Relaxed structures: P-3m1 MgAl2C2(10-11) on C2/c BiVO4(11-1)

3 cells of MgAl2C2(10-11) on 2 of BiVO4(11-1), with [2-1-1-3] along [1-10]; the film is strained by +2.9% and −3.5% in the plane and +0.8% along its normal. The learned potential PET-MAD placed the film on the substrate, for up to three pairs of terminations. DFT then relaxed up to 6 Å on each side of the interface, with the rest of the substrate held and the rest of the film rigid, and the same atoms of each slab alone.

The interface (42 Al, 16 Bi, 42 C, 21 Mg, 64 O and 16 V atoms), relaxed in r2SCAN+rVV10:
201
Lattice="2.558 6.3216 0 -7.6774 6.3216 0 0 0 50.4" pbc="T T F"
O -4.268 4.453 7.087
O 0.85 4.453 7.087
Bi -2.593 6.333 7.307
Bi 2.524 6.333 7.307
O -0.629 2.168 7.49
O -3.189 8.49 7.49
O -5.845 7.436 7.944
O -0.727 7.436 7.944
V -0.108 3.641 8.156
V -2.668 9.962 8.156
O -1.535 4.681 8.442
O -4.095 11.002 8.442
O -3.68 6.241 9.157
O 1.437 6.241 9.157
V -5.091 7.29 9.444
V 0.026 7.29 9.444
O 0.704 3.413 9.7
O -1.855 9.735 9.7
O -1.863 2.368 10.214
O -4.423 8.69 10.214
Bi -2.598 4.568 10.546
O -6.276 6.695 10.476
O -1.158 6.695 10.476
Bi -5.158 10.89 10.546
Bi -0.018 2.014 11.779
Bi -2.578 8.335 11.779
O -3.87 6.221 11.916
O 1.248 6.221 11.916
O -0.72 4.277 12.13
O -3.28 10.598 12.13
O -3.279 3.327 12.55
O -5.839 9.648 12.55
V -5.115 5.631 12.928
V 0.003 5.631 12.928
O -6.386 6.762 13.207
O -1.268 6.762 13.207
O -1.285 1.874 13.809
O -3.845 8.196 13.809
V -2.556 3.005 14.088
V -5.116 9.327 14.088
O -4.392 5.309 14.466
O 0.726 5.309 14.466
O -1.833 4.359 14.886
O -4.393 10.681 14.886
O -6.387 8.772 15.113
O -1.269 8.772 15.113
Bi 0.003 0.347 15.263
Bi -2.557 6.668 15.263
Bi 0.002 4.034 16.427
Bi -2.558 10.355 16.427
O -1.286 1.93 16.578
O -3.845 8.252 16.578
O -5.84 6.343 16.804
O -0.722 6.343 16.804
O -3.281 5.393 17.224
O 1.837 5.393 17.224
V -5.116 7.697 17.602
V 0.001 7.697 17.602
O -6.387 8.828 17.881
O -1.27 8.828 17.881
O -1.287 3.94 18.483
O -3.846 10.261 18.483
V -2.558 5.071 18.763
V -5.117 11.393 18.763
O -4.393 7.375 19.141
O 0.724 7.375 19.141
O -6.966 6.397 19.607
O -1.874 6.385 19.613
O -3.854 4.485 19.723
O 1.306 4.486 19.779
Bi 0.023 2.413 19.927
Bi -2.493 8.804 19.951
Bi -5.106 6.186 21.091
Bi 0.044 6.043 21.152
O -3.662 10.264 21.35
O -0.991 3.867 21.448
O -5.867 8.461 21.464
O -0.73 8.605 21.625
O -0.835 1.081 22.044
O -3.268 7.514 22.055
O -3.436 4.882 22.264
V -5.072 9.794 22.263
V -2.426 3.548 22.365
O 1.506 4.784 22.465
O -6.308 5.991 23.135
O -1.139 5.955 23.198
V -0.059 0.513 23.472
V -2.61 6.825 23.468
O -4.58 9.476 23.842
O -2.313 3.437 24.15
O 0.451 1.925 24.317
Bi -2.385 10.246 24.264
O -3.898 6.17 24.476
O -2.017 8.056 24.535
Bi 0.239 4.454 24.723
O 1.508 6.189 24.794
Al -2.331 3.721 25.988
Al 0.344 1.759 26.118
Al -4.655 6.264 26.119
Mg -1.405 7.755 26.462
C -4.182 4.243 26.579
C -1.07 5.294 26.721
C -1.509 2.137 26.807
C -6.506 6.454 26.818
Mg 1.323 6.041 26.934
C -6.207 9.702 26.988
Mg -3.996 10.216 26.994
C -3.541 7.555 27.208
Al -0.339 3.701 27.735
Al -2.754 5.826 27.698
Al -5.376 7.983 27.773
Al -4.317 3.81 28.613
Al -1.811 1.758 28.7
Al -6.817 6.053 28.731
C 1.559 6.382 29.387
C -1.001 8.495 29.443
C -3.545 10.614 29.364
Mg -3.274 7.963 29.481
C -3.043 5.38 29.612
Mg -5.9 10.187 29.552
C -0.501 3.384 29.715
Mg -0.743 5.863 29.704
C -5.628 7.57 29.734
Al -4.862 5.805 30.346
Al 0.227 1.647 30.375
Al -2.345 3.676 30.366
Al -3.77 10.187 31.315
Al 1.372 6 31.352
Al -1.22 8.103 31.36
C -0.464 6.369 32.018
C -3.023 8.476 32.018
C -5.582 10.584 32.018
Mg -0.223 3.792 32.171
Mg -2.783 5.899 32.171
Mg -5.342 8.006 32.171
C 0.016 1.213 32.325
C -2.543 3.32 32.325
C -5.102 5.427 32.325
Al -1.804 1.594 33.003
Al -4.363 3.701 33.003
Al -6.922 5.809 33.003
Al -0.705 5.969 33.962
Al -3.264 8.076 33.962
Al -5.823 10.183 33.962
C 0.033 4.242 34.64
C -2.526 6.349 34.64
C -5.085 8.456 34.64
Mg 0.274 1.664 34.794
Mg -2.286 3.771 34.794
Mg -4.845 5.878 34.794
C 0.512 7.514 34.947
C -2.047 9.621 34.947
C -4.606 11.728 34.947
Al 1.251 5.788 35.625
Al -1.308 7.895 35.625
Al -3.867 10.002 35.625
Al -0.208 3.841 36.584
Al -2.767 5.948 36.584
Al -5.326 8.055 36.584
C 0.53 2.114 37.262
C -2.029 4.221 37.262
C -4.588 6.328 37.262
Mg -1.788 1.643 37.416
Mg -4.348 3.751 37.416
Mg -6.907 5.858 37.416
C 1.009 5.386 37.569
C -1.55 7.494 37.569
C -4.109 9.601 37.569
Al -0.811 5.768 38.248
Al -3.37 7.875 38.248
Al -5.929 9.982 38.248
Al 0.312 1.717 39.211
Al -2.247 3.824 39.211
Al -4.806 5.931 39.211
C -1.517 2.087 39.852
C -4.076 4.194 39.852
C -6.635 6.301 39.852
Mg 1.285 5.847 40.004
Mg -1.274 7.954 40.004
Mg -3.833 10.062 40.004
C -1.028 5.364 40.201
C -3.587 7.471 40.201
C -6.146 9.578 40.201
Al -0.273 3.648 40.91
Al -2.832 5.755 40.91
Al -5.391 7.862 40.91
Al -1.768 1.643 41.783
Al -4.327 3.75 41.783
Al -6.886 5.857 41.783
C 1.585 6.315 42.528
C -0.974 8.422 42.528
C -3.533 10.529 42.528
Mg -0.687 5.935 42.767
Mg -3.246 8.043 42.767
Mg -5.805 10.15 42.767
C -0.486 3.223 42.869
C -3.045 5.33 42.869
C -5.604 7.437 42.869
Al 0.214 1.455 43.322
Al -2.345 3.563 43.322
Al -4.904 5.67 43.322

The strained slab of P-3m1 MgAl2C2(10-11) alone (42 Al, 42 C and 21 Mg atoms), relaxed in r2SCAN+rVV10:
105
Lattice="2.558 6.3216 0 -7.6774 6.3216 0 0 0 30.24" pbc="T T F"
Al 0.328 1.846 6.582
Al -2.231 3.953 6.582
Al -4.79 6.06 6.582
C -1.53 2.189 7.045
C -4.089 4.296 7.045
C -6.648 6.404 7.045
Mg 1.239 5.761 7.163
Mg -1.321 7.869 7.163
Mg -3.879 9.976 7.163
C -1.042 5.416 7.389
C -3.601 7.524 7.389
C -6.16 9.631 7.389
Al -0.256 3.755 8.121
Al -2.815 5.863 8.121
Al -5.374 7.969 8.121
Al -1.74 1.753 9.007
Al -4.299 3.86 9.007
Al -6.858 5.967 9.007
C 1.571 6.362 9.712
C -0.989 8.47 9.712
C -3.548 10.577 9.713
Mg -0.744 5.883 9.904
Mg -3.303 7.991 9.904
Mg -5.862 10.098 9.904
C -0.502 3.308 10.049
C -3.061 5.415 10.049
C -5.62 7.522 10.049
Al 0.232 1.576 10.7
Al -2.327 3.683 10.7
Al -4.886 5.79 10.7
Al 1.352 5.961 11.667
Al -1.207 8.068 11.667
Al -3.766 10.176 11.667
C -0.467 6.337 12.344
C -3.026 8.445 12.344
C -5.585 10.552 12.344
Mg -0.226 3.76 12.497
Mg -2.785 5.867 12.497
Mg -5.345 7.974 12.497
C 0.013 1.181 12.65
C -2.546 3.288 12.65
C -5.105 5.396 12.65
Al -1.807 1.562 13.329
Al -4.366 3.67 13.329
Al -6.925 5.777 13.329
Al -0.708 5.937 14.288
Al -3.267 8.044 14.288
Al -5.826 10.151 14.288
C 0.03 4.21 14.966
C -2.529 6.317 14.966
C -5.088 8.424 14.966
Mg 0.271 1.632 15.119
Mg -2.288 3.739 15.119
Mg -4.847 5.847 15.119
C 0.509 7.482 15.272
C -2.05 9.589 15.272
C -4.609 11.697 15.272
Al 1.248 5.756 15.951
Al -1.311 7.863 15.951
Al -3.87 9.97 15.951
Al -0.21 3.809 16.91
Al -2.77 5.916 16.91
Al -5.329 8.023 16.91
C 0.527 2.082 17.588
C -2.032 4.189 17.588
C -4.591 6.296 17.588
Mg -1.791 1.612 17.741
Mg -4.35 3.719 17.741
Mg -6.91 5.826 17.741
C 1.006 5.354 17.895
C -1.553 7.462 17.895
C -4.112 9.569 17.895
Al -0.814 5.736 18.573
Al -3.373 7.843 18.573
Al -5.932 9.95 18.573
Al 0.309 1.685 19.537
Al -2.25 3.792 19.537
Al -4.809 5.899 19.537
C -1.519 2.055 20.178
C -4.078 4.162 20.178
C -6.637 6.269 20.178
Mg 1.282 5.815 20.33
Mg -1.277 7.922 20.33
Mg -3.836 10.03 20.33
C -1.03 5.332 20.526
C -3.59 7.439 20.526
C -6.149 9.546 20.526
Al -0.275 3.616 21.236
Al -2.835 5.723 21.236
Al -5.394 7.83 21.236
Al -1.77 1.611 22.109
Al -4.33 3.718 22.109
Al -6.889 5.825 22.109
C 1.583 6.283 22.854
C -0.977 8.39 22.854
C -3.536 10.497 22.854
Mg -0.69 5.904 23.093
Mg -3.249 8.011 23.093
Mg -5.808 10.118 23.093
C -0.489 3.191 23.194
C -3.048 5.298 23.194
C -5.607 7.405 23.194
Al 0.212 1.424 23.648
Al -2.348 3.531 23.648
Al -4.907 5.638 23.648
